Relaxed crystal structures

LiFe6Ge4 (R-3m), relaxed in PBE:
{"group": "R-3m", "cell": {"a": 5.011, "c": 19.648}, "sites": [["Li", "3a", 0, 0, 0], ["Fe", "18h", 0.1709, 0.8291, 0.2299], ["Ge", "6c", 0, 0, 0.1273], ["Ge", "6c", 0, 0, 0.3318]]}

Fe3Co4Ge (Im-3m), relaxed in PBE:
{"group": "Im-3m", "cell": {"a": 5.713}, "sites": [["Ge", "2a", 0, 0, 0], ["Fe", "6b", 0, 0.5, 0.5], ["Co", "8c", 0.25, 0.25, 0.25]]}

LiFeRh2 (Fm-3m), relaxed in PBE:
{"group": "Fm-3m", "cell": {"a": 5.895}, "sites": [["Li", "4a", 0, 0, 0], ["Fe", "4b", 0.5, 0.5, 0.5], ["Rh", "8c", 0.25, 0.25, 0.25]]}

Fe4Co3Ge (R-3m), relaxed in PBE:
{"group": "R-3m", "cell": {"a": 8.08, "c": 4.955}, "sites": [["Ge", "3a", 0, 0, 0], ["Fe", "3b", 0, 0, 0.5], ["Fe", "9e", 0.5, 0, 0], ["Co", "9d", 0.5, 0, 0.5]]}

Fe5Co2Ge (Fmmm), relaxed in PBE:
{"group": "Fmmm", "cell": {"a": 5.664, "b": 8.093, "c": 8.148}, "sites": [["Ge", "4a", 0, 0, 0], ["Fe", "4b", 0, 0, 0.5], ["Fe", "8c", 0, 0.25, 0.25], ["Fe", "8d", 0.25, 0, 0.25], ["Co", "8e", 0.25, 0.25, 0]]}

Fe3GeH (Pm-3m), relaxed in PBE:
{"group": "Pm-3m", "cell": {"a": 3.664}, "sites": [["Ge", "1a", 0, 0, 0], ["Fe", "3c", 0, 0.5, 0.5], ["H", "1b", 0.5, 0.5, 0.5]]}
